Relaxed surfaces of Ti3Cu2O (P4132)

Miller indices refer to the conventional cell with roughly a = 6.7 Å. A slab's termination, or an adsorbate's site, needn't be the most stable one. Unless it was free, the lattice is the bulk crystal's, which may come from another functional.

A (110) slab (16 Cu, 8 O and 24 Ti atoms, net moment 4.8 μB), relaxed in r2SCAN with the first 25 atoms held:
48
Lattice="6.6971 0 0 0 9.4827 0 0 0 24.196" pbc="T T F"
O 5.861 5.926 6.182
Ti 6.388 3.93 6.667
Ti 5.333 7.922 6.667
Ti 5.861 1.185 6.963
O 0.908 2.385 7.254
Ti 4.215 5.56 7.293
Ti 0.809 6.291 7.294
O 4.115 9.466 7.252
Ti 2.511 1.184 7.709
Ti 1.935 3.954 8.19
Ti 3.088 7.897 8.191
Cu 4.49 3.061 8.354
Cu 0.533 8.792 8.353
O 2.51 5.926 8.463
Cu 6.223 4.744 9.146
Cu 5.499 7.109 9.147
Ti 4.73 0.373 9.276
Ti 0.288 1.997 9.281
Ti 3.637 5.114 10.043
Ti 1.382 6.738 10.048
Cu 2.151 0.002 10.176
Cu 2.875 2.366 10.177
O 5.858 1.183 10.845
Cu 1.197 4.069 10.848
Cu 3.826 7.784 10.851
Ti 5.306 3.168 11.234
Ti 6.412 8.683 11.234
Ti 5.858 5.926 11.644
Ti 4.15 0.768 12.007
Ti 0.871 1.601 12.006
O 4.179 4.748 12.024
O 0.841 7.102 12.027
Ti 2.512 5.926 12.471
Ti 3.02 3.185 12.796
Ti 2 8.666 12.798
O 2.51 1.184 13.206
Cu 0.441 4.074 13.206
Cu 4.579 7.776 13.208
Cu 6.25 0.01 13.822
Cu 5.468 2.357 13.822
Ti 4.802 4.953 14.012
Ti 0.218 6.896 14.013
Ti 3.815 0.464 14.645
Ti 1.205 1.903 14.645
Cu 2.117 4.772 14.769
Cu 2.903 7.079 14.771
Cu 3.619 2.972 15.354
Cu 1.401 8.878 15.355

A (110) slab (16 Cu, 8 O and 24 Ti atoms, net moment 4.8 μB), relaxed in r2SCAN with the first 26 atoms held:
48
Lattice="6.6971 0 0 0 9.4827 0 0 0 24.196" pbc="T T F"
Cu 3.623 2.975 6.342
Cu 1.394 8.875 6.341
Cu 2.122 4.772 6.932
Cu 2.897 7.077 6.93
Ti 3.81 0.457 7.036
Ti 1.207 1.909 7.046
Ti 4.804 4.959 7.687
Ti 0.216 6.889 7.684
Cu 6.25 0.006 7.87
Cu 5.468 2.362 7.868
O 2.511 1.184 8.497
Cu 0.441 4.079 8.488
Cu 4.58 7.769 8.486
Ti 3.022 3.179 8.902
Ti 1.999 8.673 8.899
Ti 2.512 5.925 9.24
Ti 4.188 0.759 9.652
Ti 0.839 1.608 9.671
O 4.185 4.741 9.665
O 0.837 7.109 9.659
Ti 5.861 5.925 10.083
Ti 5.315 3.168 10.471
Ti 6.406 8.679 10.474
Cu 1.197 4.069 10.848
Cu 3.826 7.784 10.845
O 5.858 1.183 10.851
Cu 2.132 0.002 11.549
Cu 2.892 2.365 11.549
Ti 3.64 5.124 11.634
Ti 1.383 6.727 11.631
Ti 4.698 0.404 12.415
Ti 0.322 1.961 12.418
Cu 6.186 4.731 12.52
Cu 5.533 7.118 12.52
O 2.511 5.925 13.221
Cu 4.49 3.058 13.356
Cu 0.532 8.791 13.356
Ti 1.933 3.955 13.496
Ti 3.089 7.894 13.497
Ti 2.512 1.184 14.012
O 0.904 2.394 14.44
Ti 4.22 5.563 14.386
Ti 0.803 6.286 14.384
O 4.12 9.455 14.44
Ti 5.859 1.184 14.733
Ti 6.389 3.934 15.025
Ti 5.332 7.916 15.023
O 5.86 5.926 15.506

A (110) slab with H added as an adsorbate (16 Cu, 1 H, 8 O and 24 Ti atoms, net moment 4.8 μB), relaxed in r2SCAN with the first 26 atoms held:
49
Lattice="6.6971 0 0 0 9.4827 0 0 0 24.196" pbc="T T F"
Cu 3.623 2.975 6.342
Cu 1.394 8.875 6.341
Cu 2.122 4.772 6.932
Cu 2.897 7.077 6.93
Ti 3.81 0.457 7.036
Ti 1.207 1.909 7.046
Ti 4.804 4.959 7.687
Ti 0.216 6.889 7.684
Cu 6.25 0.006 7.87
Cu 5.468 2.362 7.868
O 2.511 1.184 8.497
Cu 0.441 4.079 8.488
Cu 4.58 7.769 8.486
Ti 3.022 3.179 8.902
Ti 1.999 8.673 8.899
Ti 2.512 5.925 9.24
Ti 4.188 0.759 9.652
Ti 0.839 1.608 9.671
O 4.185 4.741 9.665
O 0.837 7.109 9.659
Ti 5.861 5.925 10.083
Ti 5.315 3.168 10.471
Ti 6.406 8.679 10.474
Cu 1.197 4.069 10.848
Cu 3.826 7.784 10.845
O 5.858 1.183 10.851
Cu 2.893 2.364 11.545
Cu 2.131 0.001 11.554
Ti 3.648 5.123 11.635
Ti 1.408 6.752 11.622
Ti 4.695 0.387 12.409
Ti 0.318 1.962 12.414
Cu 6.19 4.724 12.51
Cu 5.534 7.121 12.52
O 2.505 5.934 13.227
Cu 4.494 3.051 13.353
Cu 0.53 8.794 13.364
Ti 1.943 3.962 13.49
Ti 3.077 7.908 13.546
Ti 2.523 1.194 14.002
Ti 0.735 6.269 14.318
O 4.138 0.005 14.445
O 0.915 2.391 14.431
Ti 4.246 5.554 14.355
Ti 5.861 1.175 14.73
Ti 6.389 3.906 15.019
Ti 5.343 7.903 15.066
H 3.533 7.108 15.269
O 5.9 5.872 15.521

A (110) slab with H added as an adsorbate (16 Cu, 1 H, 8 O and 24 Ti atoms, net moment 4.1 μB), relaxed in r2SCAN with the first 26 atoms held:
49
Lattice="6.6971 0 0 0 9.4827 0 0 0 24.196" pbc="T T F"
Cu 3.623 2.975 6.342
Cu 1.394 8.875 6.341
Cu 2.122 4.772 6.932
Cu 2.897 7.077 6.93
Ti 3.81 0.457 7.036
Ti 1.207 1.909 7.046
Ti 4.804 4.959 7.687
Ti 0.216 6.889 7.684
Cu 6.25 0.006 7.87
Cu 5.468 2.362 7.868
O 2.511 1.184 8.497
Cu 0.441 4.079 8.488
Cu 4.58 7.769 8.486
Ti 3.022 3.179 8.902
Ti 1.999 8.673 8.899
Ti 2.512 5.925 9.24
Ti 4.188 0.759 9.652
Ti 0.839 1.608 9.671
O 4.185 4.741 9.665
O 0.837 7.109 9.659
Ti 5.861 5.925 10.083
Ti 5.315 3.168 10.471
Ti 6.406 8.679 10.474
Cu 1.197 4.069 10.848
Cu 3.826 7.784 10.845
O 5.858 1.183 10.851
Cu 2.135 0 11.544
Cu 2.887 2.367 11.549
Ti 3.644 5.125 11.643
Ti 1.375 6.72 11.631
Ti 4.697 0.43 12.425
Ti 0.331 1.959 12.419
Cu 6.182 4.729 12.521
Cu 5.528 7.117 12.526
O 2.501 5.914 13.219
Cu 0.53 8.786 13.341
Cu 4.488 3.051 13.36
Ti 1.926 3.944 13.5
Ti 3.108 7.881 13.468
Ti 2.491 1.169 14.019
O 0.885 2.381 14.448
Ti 4.194 5.56 14.414
Ti 0.797 6.283 14.379
O 4.102 9.434 14.395
Ti 5.846 1.163 14.799
Ti 6.366 3.927 15.016
Ti 5.369 7.963 15.07
O 5.85 5.951 15.491
H 5.796 9.404 16.24

A (110) slab with H added as an adsorbate (16 Cu, 1 H, 8 O and 24 Ti atoms, net moment 3.4 μB), relaxed in r2SCAN with the first 25 atoms held:
49
Lattice="6.6971 0 0 0 9.4827 0 0 0 24.196" pbc="T T F"
O 5.861 5.926 6.182
Ti 6.388 3.93 6.667
Ti 5.333 7.922 6.667
Ti 5.861 1.185 6.963
O 0.908 2.385 7.254
Ti 4.215 5.56 7.293
Ti 0.809 6.291 7.294
O 4.115 9.466 7.252
Ti 2.511 1.184 7.709
Ti 1.935 3.954 8.19
Ti 3.088 7.897 8.191
Cu 4.49 3.061 8.354
Cu 0.533 8.792 8.353
O 2.51 5.926 8.463
Cu 6.223 4.744 9.146
Cu 5.499 7.109 9.147
Ti 4.73 0.373 9.276
Ti 0.288 1.997 9.281
Ti 3.637 5.114 10.043
Ti 1.382 6.738 10.048
Cu 2.151 0.002 10.176
Cu 2.875 2.366 10.177
O 5.858 1.183 10.845
Cu 1.197 4.069 10.848
Cu 3.826 7.784 10.851
Ti 5.314 3.164 11.243
Ti 6.406 8.683 11.241
Ti 5.86 5.922 11.646
Ti 4.148 0.765 12.01
Ti 0.875 1.599 12.007
O 4.184 4.751 12.023
O 0.84 7.102 12.03
Ti 2.518 5.935 12.467
Ti 3.013 3.191 12.764
Ti 1.999 8.667 12.798
O 2.513 1.191 13.218
Cu 0.433 4.073 13.214
Cu 4.581 7.771 13.212
Cu 6.25 0.011 13.824
Cu 5.459 2.356 13.834
Ti 4.779 4.908 14.025
Ti 0.212 6.903 14.017
Ti 3.83 0.456 14.646
Ti 1.189 1.901 14.643
Cu 2.126 4.773 14.748
Cu 2.901 7.077 14.766
Cu 3.587 2.936 15.364
Cu 1.394 8.869 15.353
H 2.671 1.471 15.869
